Relaxed structures: amorphous SiO2/HfO2 with an oxide layer of 75% Ra and 25% Zr

Each slab has the added oxide between SiO2 below and HfO2 above. Learned potentials melted, quenched and relaxed it. DFT then relaxed only its middle, for up to 12 steps.

A slab (Hf24O106Ra6Si24Zr2), relaxed in r2SCAN:
162
Lattice="10.5 0 0 0 10.5 0 0 0 30" pbc="T T F"
O 0.847 8.879 5.147
O 0.932 1.259 5.363
O 0.265 6.257 5.474
O 2.784 7.264 5.49
Si 1.23 7.497 5.918
Si 0.783 10.255 5.998
O 1.045 3.868 6.068
O 8.918 4.305 6.136
O 5.348 8.243 6.1
O 4.71 5.647 6.227
Si 4.135 7.156 6.346
Si 10.377 4.962 6.381
Si 1.398 2.364 6.492
O 9.794 10.191 6.595
O 8.168 1.87 6.718
O 2.973 2.084 6.794
O 4.761 0.127 6.884
O 6.418 3.913 6.915
O 2.071 10.156 7.017
Si 7.937 3.423 7.091
O 7.31 9.97 7.099
Si 5.804 9.42 7.168
Si 8.584 0.428 7.342
Si 3.33 0.616 7.423
Si 5.347 4.935 7.543
O 1.03 7.616 7.547
O 0.608 2.029 7.873
O 10.328 5.417 7.943
O 3.703 7.353 7.905
O 4.253 4.157 8.452
O 5.888 6.121 8.565
O 8.192 3.64 8.665
Si 0.256 6.779 8.712
O 5.713 8.797 8.671
O 9.165 0.664 8.864
O 3.46 0.611 9.031
Si 4.938 7.411 8.962
Si 0.026 1.503 9.289
O 9.649 7.81 9.395
Si 3.656 3.868 9.934
O 1.356 6.696 9.858
O 2.083 4.289 10.002
O 1.204 0.865 10.19
Si 8.357 2.975 10.16
O 9.94 2.657 10.251
Si 2.818 0.994 10.43
O 4.447 7.275 10.494
O 7.498 1.669 10.592
O 3.565 2.427 10.63
Si 1.438 5.482 10.881
Si 8.94 8.081 10.858
O 4.608 4.686 10.97
O 8.086 6.671 10.961
O 8.164 9.509 11.009
O 8.017 4.087 11.305
O 10.435 5.178 11.399
Si 7.489 0.391 11.646
Si 4.24 6.137 11.643
O 3.24 0.123 11.68
Si 8.831 5.422 11.707
O 5.937 0.167 11.941
O 2.574 5.948 11.949
O 9.908 7.901 12.187
Si 4.498 0.096 12.768
O 8.272 0.891 12.998
O 4.935 6.249 13.041
O 8.723 5.732 13.293
O 4.389 9.171 13.431
Si 9.386 7.261 13.649
O 4.409 1.385 13.753
Ra 5.605 3.759 13.786
Ra 2.688 7.372 14.304
O 8.299 8.151 14.354
Si 8.818 1.248 14.522
O 10.388 1.132 14.749
O 0.077 6.946 14.666
O 8.093 2.639 15.12
Ra 6.022 8.787 15.369
O 8.086 0.238 15.636
Ra 2.38 1.479 15.681
O 3.698 4.779 15.704
O 3.369 9.417 16.031
Ra 8.977 5.113 16.39
Ra 9.911 8.929 16.467
Zr 7.337 1.623 17
O 1.919 7.034 17.022
O 7.319 7.047 17.332
Zr 3.087 5.388 17.391
O 6.028 0.277 17.455
O 6.769 3.523 17.542
O 4.448 7.11 17.548
O 1.757 3.747 17.632
Hf 2.981 8.615 17.698
O 1.561 10.274 17.724
Hf 6.091 7.085 18.762
O 7.973 1.353 18.866
O 9.743 4.882 19.034
O 4.62 5 19.036
O 4.625 9.153 19.117
O 9.783 9.225 19.165
O 0.148 1.83 19.447
O 5.153 1.892 19.445
Hf 6.193 3.709 19.442
Hf 0.926 3.82 19.415
Hf 6.239 0.048 19.525
Hf 0.901 10.362 19.559
O 2.044 5.578 19.662
O 2.057 8.568 19.743
O 7.065 8.597 19.757
O 7.038 5.64 19.871
O 2.507 0.354 20.747
Hf 8.991 1.778 20.732
O 2.478 3.32 20.692
O 7.7 3.355 20.728
Hf 3.571 5.223 20.801
Hf 8.833 5.208 20.77
Hf 8.779 8.928 20.819
Hf 3.609 8.969 20.85
Hf 3.785 1.865 20.928
O 7.654 0.216 21.033
O 4.47 7.079 21.175
O 4.975 0.049 21.323
O 10.162 3.645 21.331
O 4.948 3.673 21.339
O 9.575 7.064 21.256
O 10.167 0.02 21.363
O 3.663 1.843 22.977
O 8.91 1.841 22.973
O 3.658 5.335 22.979
O 8.907 5.335 22.98
O 3.661 8.834 22.98
O 8.91 8.832 22.979
O 0.936 1.838 23.174
O 6.187 1.837 23.169
O 0.933 5.337 23.182
O 6.184 5.335 23.176
O 0.935 8.834 23.177
O 6.185 8.835 23.174
Hf 5.073 0.087 23.462
Hf 10.324 0.086 23.46
Hf 5.07 3.586 23.462
Hf 10.32 3.586 23.466
Hf 5.07 7.084 23.463
Hf 10.321 7.086 23.469
Hf 2.408 1.837 24.561
Hf 7.657 1.837 24.557
Hf 2.407 5.335 24.566
Hf 7.655 5.335 24.564
Hf 2.406 8.835 24.564
Hf 7.656 8.834 24.561
O 3.701 0.088 24.932
O 8.949 0.089 24.927
O 3.699 3.586 24.935
O 8.949 3.585 24.937
O 3.698 7.085 24.934
O 8.948 7.086 24.939
O 1.26 0.087 24.987
O 6.51 0.088 24.987
O 1.258 3.584 24.993
O 6.508 3.585 24.987
O 1.258 7.088 24.997
O 6.507 7.087 24.989
